Relaxed structures from a DFT study of one impact of a neutral 50 eV Ar atom on bare monoclinic HfO2(-111); incident along the normal, on a line that passes 0.83 Å from O 1.0 Å below the top and 1.46 Å from Hf 1.5 Å below the top

They can include metastable forms, forms that only their symmetry keeps from distorting, and reference structures, such as a clean host or a free molecule. Many lattices were held, and may come from another functional. Learned potentials proposed many of the starting structures, and made any amorphous part.

A slab after an impact (48 Hf and 96 O atoms), relaxed in r2SCAN with the first 27 atoms held:
144
Lattice="11.8704 0 0 -4.9449 11.0328 0 0 0 26" pbc="T T F"
O 7.925 3.174 2
O 2.319 6.852 2
O -3.286 10.529 2
O 10.59 0.416 2.448
O 4.985 4.093 2.448
O -0.62 7.771 2.448
O 4.385 0.5 2.553
O -1.22 4.177 2.553
O 5.045 7.855 2.553
O 8.164 0.628 2.949
Hf 9.442 2.306 2.904
O 2.559 4.306 2.949
Hf 3.837 5.984 2.904
O -3.046 7.983 2.949
Hf -1.768 9.662 2.904
O 1.771 1.988 3.136
O 8.036 5.665 3.136
O 2.431 9.343 3.136
Hf 3.791 2.556 3.16
Hf -1.815 6.234 3.16
Hf 4.451 9.911 3.16
Hf 6.25 0.095 3.445
Hf 0.579 0.316 3.425
Hf 0.645 3.773 3.445
Hf 6.844 3.994 3.425
Hf 6.911 7.45 3.445
Hf 1.239 7.671 3.425
O 5.829 2.098 3.942
O 0.223 5.776 3.939
O 6.489 9.454 3.944
O -0.571 2.203 4.151
O 5.693 5.882 4.164
O 0.084 9.558 4.152
O 8.514 3.04 4.506
O 2.918 6.721 4.505
O -2.702 10.389 4.503
O 3.743 2.937 5.121
O -1.871 6.611 5.123
O 4.4 10.279 5.133
O 6.648 0.172 5.502
O 1.038 3.849 5.499
O 7.306 7.527 5.506
O 0.24 0.276 5.739
O 6.5 3.947 5.734
O 0.895 7.635 5.716
Hf -0.13 5.706 6.046
O 4.206 0.414 6.144
Hf 5.498 2.022 6.064
Hf 6.14 9.389 6.061
O -1.399 4.093 6.179
O 4.879 7.77 6.195
Hf -0.277 2.258 6.273
Hf 5.997 5.928 6.289
Hf 0.387 9.611 6.274
Hf 8.524 3.488 6.515
Hf 2.931 7.193 6.487
Hf -2.672 10.861 6.486
O 9.676 1.677 6.632
Hf 2.79 3.782 6.748
O 4.075 5.359 6.668
O -1.541 9.037 6.662
Hf 8.387 0.114 6.779
Hf -2.83 7.457 6.768
O 1.79 1.835 7.058
O 8.05 5.506 7.072
O 2.448 9.191 7.051
O 7.233 1.916 7.313
O 1.633 5.622 7.258
O -3.984 9.294 7.298
O 4.426 2.779 7.626
O -1.171 6.482 7.619
O 5.131 10.18 7.659
O -0.189 2.759 8.302
O 6.086 6.437 8.327
O 0.474 10.151 8.288
O 8.885 3.606 8.678
O 3.293 7.307 8.675
O -2.341 10.977 8.678
O 8.089 0.033 8.898
O 2.466 3.75 8.89
O -3.147 7.407 8.907
Hf 1.459 1.777 9.179
O 6.412 3.852 9.19
Hf 7.722 5.394 9.208
O 0.829 7.554 9.184
Hf 2.123 9.135 9.192
O 0.173 0.206 9.348
Hf 1.973 5.755 9.432
Hf -3.631 9.415 9.478
Hf 7.568 1.999 9.626
Hf 4.518 3.326 9.626
Hf -1.083 6.998 9.622
Hf 5.156 10.665 9.678
Hf -1.232 3.557 9.843
O 0.049 5.168 9.764
O 5.625 1.475 9.859
Hf 5.047 7.209 9.866
O 6.305 8.842 9.874
Hf -0.579 10.878 9.856
O 9.712 1.648 10.175
O 4.007 5.316 10.224
O -1.594 8.98 10.211
O 3.204 1.74 10.419
O -2.377 5.406 10.422
O 3.869 9.05 10.462
O 0.543 2.656 10.81
O 6.808 6.272 10.845
O 1.064 9.819 10.778
O 7.782 3.143 11.323
O 2.004 6.339 11.408
O -3.546 9.956 11.459
O 7.691 0.642 11.584
O 4.851 3.424 11.747
O -0.785 7.05 11.742
O 5.396 10.766 11.889
O -1.501 3.515 12
O 4.764 7.165 11.995
O -0.852 10.893 11.996
Hf 9.328 1.693 12.378
Hf 3.646 1.859 12.459
Hf 3.714 5.329 12.474
Hf -2.014 5.506 12.466
Hf -1.771 8.982 12.489
Hf 4.448 9.111 12.502
Hf 1.308 10.678 12.612
Hf 0.508 3.016 12.757
O 2.504 3.686 12.8
Hf 6.816 6.722 12.793
O -3.062 7.337 12.764
O 1.761 1.326 13.029
Hf 6.71 3.365 12.969
Hf 0.962 6.878 13.031
Hf -4.413 10.645 13.087
O 8.037 5.041 13.239
O 0.187 8.802 13.342
O 5.495 1.526 13.38
O 11.194 1.493 13.45
O -0.127 5.154 13.41
O 6.291 8.757 13.407
O 2.833 9.628 13.425
O 5.564 5.179 13.458
O 8.155 2.283 13.821
O 2.673 6.345 13.846
O -2.859 9.802 13.941
